Relaxed structures: P63/mmc AuSn(10-11) on P63mc CdSe(10-10)

2 cells of AuSn(10-11) on 2 of CdSe(10-10), with [1-210] along [1-210]; the film is strained by +4.7% and −0.1% in the plane and −2.6% along its normal. The learned potential PET-MAD placed the film on the substrate, for up to three pairs of terminations. DFT then relaxed up to 6 Å on each side of the interface, with the rest of the substrate held and the rest of the film rigid, and the same atoms of each slab alone.

The interface (16 Au, 24 Cd, 24 Se and 16 Sn atoms), relaxed in r2SCAN+rVV10:
80
Lattice="4.3285 0 0 0 14.0974 0 0 0 46.08" pbc="T T F"
Se 2.163 4.154 6.687
Se 2.163 11.203 6.687
Cd 2.167 6.536 7.524
Cd 2.167 13.584 7.524
Cd 0 3.524 8.035
Cd 0 10.572 8.035
Se 0.001 0.805 8.154
Se 0.001 7.853 8.154
Se 4.328 4.354 10.589
Se 4.328 11.402 10.589
Cd 0.001 7.003 10.674
Cd 0.001 14.052 10.674
Se 2.164 0.87 11.866
Cd 2.164 3.523 11.866
Se 2.164 7.919 11.866
Cd 2.164 10.571 11.866
Se 2.164 4.394 14.366
Cd 2.164 7.047 14.366
Se 2.164 11.443 14.366
Cd 2.164 14.096 14.366
Se 0 0.87 15.615
Cd 0 3.523 15.615
Se 0 7.919 15.615
Cd 0 10.571 15.615
Se 0 4.394 18.114
Cd 0 7.047 18.114
Se 0 11.443 18.114
Cd 0 14.096 18.114
Se 2.164 0.87 19.364
Cd 2.164 3.523 19.364
Se 2.164 7.919 19.364
Cd 2.164 10.571 19.364
Se 2.164 4.394 21.863
Cd 2.164 7.047 21.863
Se 2.164 11.443 21.863
Cd 2.164 14.096 21.863
Se 0.022 0.878 23.092
Cd 4.326 3.529 23.114
Se 4.306 7.927 23.092
Cd 0.002 10.578 23.114
Se 0.173 4.401 25.607
Cd 4.041 7.014 25.555
Se 4.152 11.45 25.607
Cd 0.287 14.063 25.555
Se 2.466 0.9 26.793
Se 1.861 7.949 26.794
Cd 2.394 3.613 26.983
Cd 1.931 10.662 26.983
Sn 1.111 6.836 29.224
Sn 3.217 13.885 29.224
Au 3.11 4.919 29.392
Au 1.216 11.969 29.391
Sn 0.902 3.214 29.547
Sn 3.425 10.264 29.547
Au 1.076 0.692 30.787
Au 3.253 7.741 30.786
Sn 3.264 5.192 32.177
Sn 1.066 12.24 32.177
Au 1.15 3.271 32.348
Au 3.181 10.319 32.347
Sn 3.26 1.327 32.592
Sn 1.07 8.376 32.592
Au 1.083 5.684 33.903
Au 3.247 12.733 33.903
Sn 1.083 3.002 35.187
Sn 3.247 10.051 35.187
Au 3.246 1.08 35.447
Au 1.081 8.129 35.447
Sn 3.248 6.245 35.626
Sn 1.083 13.294 35.626
Au 3.247 3.64 36.841
Au 1.082 10.689 36.841
Sn 3.246 0.7 38.164
Sn 1.082 7.748 38.164
Au 3.245 5.977 38.521
Au 1.081 13.026 38.521
Sn 1.081 4.223 38.717
Sn 3.245 11.271 38.717
Au 1.078 1.676 39.422
Au 3.242 8.725 39.422

The strained slab of P63/mmc AuSn(10-11) alone (16 Au and 16 Sn atoms), relaxed in r2SCAN+rVV10:
32
Lattice="4.3285 0 0 0 14.0974 0 0 0 24" pbc="T T F"
Sn 1.082 6.874 6.991
Sn 3.246 13.923 6.99
Sn 1.079 3.33 7.136
Au 3.244 5.004 7.128
Sn 3.243 10.379 7.136
Au 1.079 12.053 7.128
Au 1.083 0.769 8.486
Au 3.248 7.817 8.486
Sn 3.255 5.182 9.862
Sn 1.091 12.231 9.862
Au 1.088 3.287 10.021
Au 3.252 10.335 10.021
Sn 3.25 1.379 10.252
Sn 1.086 8.428 10.252
Au 1.093 5.73 11.583
Au 3.257 12.779 11.583
Sn 1.093 3.048 12.868
Sn 3.257 10.097 12.868
Au 3.256 1.126 13.128
Au 1.091 8.175 13.128
Sn 3.258 6.291 13.307
Sn 1.093 13.34 13.307
Au 3.257 3.686 14.522
Au 1.092 10.735 14.522
Sn 3.256 0.746 15.845
Sn 1.092 7.794 15.845
Au 3.255 6.023 16.201
Au 1.091 13.072 16.201
Sn 1.091 4.269 16.398
Sn 3.255 11.317 16.398
Au 1.088 1.722 17.103
Au 3.252 8.771 17.103

The interface (16 Au, 24 Cd, 24 Se and 16 Sn atoms), relaxed in r2SCAN+rVV10:
80
Lattice="4.3285 0 0 0 14.0974 0 0 0 46.08" pbc="T T F"
Se 2.163 4.154 6.844
Se 2.163 11.203 6.844
Cd 2.167 6.536 7.681
Cd 2.167 13.584 7.681
Cd 0 3.524 8.193
Cd 0 10.572 8.193
Se 0.001 0.805 8.312
Se 0.001 7.853 8.312
Se 4.328 4.354 10.746
Se 4.328 11.402 10.746
Cd 0.001 7.003 10.832
Cd 0.001 14.052 10.832
Se 2.164 0.87 12.024
Cd 2.164 3.523 12.024
Se 2.164 7.919 12.024
Cd 2.164 10.571 12.024
Se 2.164 4.394 14.523
Cd 2.164 7.047 14.523
Se 2.164 11.443 14.523
Cd 2.164 14.096 14.523
Se 0 0.87 15.773
Cd 0 3.523 15.773
Se 0 7.919 15.773
Cd 0 10.571 15.773
Se 0 4.394 18.272
Cd 0 7.047 18.272
Se 0 11.443 18.272
Cd 0 14.096 18.272
Se 2.164 0.87 19.521
Cd 2.164 3.523 19.521
Se 2.164 7.919 19.521
Cd 2.164 10.571 19.521
Se 2.164 4.394 22.02
Cd 2.164 7.047 22.02
Se 2.164 11.443 22.02
Cd 2.164 14.096 22.02
Se 0.002 0.888 23.213
Se 4.327 7.936 23.213
Cd 4.325 3.538 23.289
Cd 0.003 10.586 23.289
Cd 0.061 6.982 25.667
Cd 4.267 14.03 25.666
Se 4.204 4.361 25.818
Se 0.126 11.409 25.817
Se 2.103 0.932 26.808
Se 2.226 7.981 26.808
Cd 2.025 3.658 27.217
Cd 2.304 10.708 27.217
Au 1.252 6.759 28.836
Au 3.078 13.807 28.835
Sn 3.502 2.272 29.811
Sn 0.828 9.321 29.811
Au 1.379 4.103 29.885
Au 2.95 11.151 29.884
Sn 3.486 5.976 30.33
Sn 0.844 13.025 30.33
Au 1.3 1.776 31.598
Au 3.03 8.825 31.598
Sn 1.085 4.428 32.753
Sn 3.246 11.477 32.752
Au 3.241 6.362 33.057
Au 1.09 13.411 33.057
Sn 3.375 1.259 33.294
Sn 0.956 8.307 33.294
Au 3.248 3.946 34.55
Au 1.084 10.994 34.55
Sn 3.245 6.569 35.898
Sn 1.08 13.617 35.898
Au 3.247 1.457 36.095
Au 1.083 8.506 36.095
Sn 1.086 3.362 36.267
Sn 3.25 10.41 36.267
Au 1.075 5.94 37.64
Au 3.239 12.989 37.64
Sn 3.228 1.49 38.921
Sn 1.064 8.539 38.921
Au 1.063 3.166 39.034
Au 3.228 10.215 39.034
Sn 3.235 5.061 39.267
Sn 1.071 12.11 39.267

The strained slab of P63/mmc AuSn(10-11) alone (16 Au and 16 Sn atoms), relaxed in r2SCAN+rVV10:
32
Lattice="4.3285 0 0 0 14.0974 0 0 0 24" pbc="T T F"
Au 1.081 6.91 7.007
Au 3.245 13.959 7.007
Sn 3.245 2.434 7.538
Sn 1.08 9.483 7.54
Au 1.081 4.125 7.797
Au 3.244 11.174 7.797
Sn 3.245 5.852 8.135
Sn 1.08 12.901 8.135
Au 1.082 1.806 9.409
Au 3.246 8.855 9.41
Sn 1.083 4.468 10.66
Sn 3.248 11.517 10.661
Au 3.247 6.357 10.861
Au 1.083 13.406 10.861
Sn 3.246 1.215 11.062
Sn 1.082 8.264 11.062
Au 3.248 3.898 12.383
Au 1.083 10.947 12.383
Sn 3.244 6.521 13.731
Sn 1.08 13.57 13.731
Au 3.246 1.409 13.928
Au 1.082 8.458 13.928
Sn 1.085 3.314 14.1
Sn 3.249 10.363 14.1
Au 1.074 5.892 15.474
Au 3.238 12.941 15.474
Sn 3.227 1.443 16.754
Sn 1.063 8.492 16.754
Au 1.063 3.119 16.867
Au 3.227 10.167 16.867
Sn 3.234 5.014 17.1
Sn 1.07 12.062 17.1
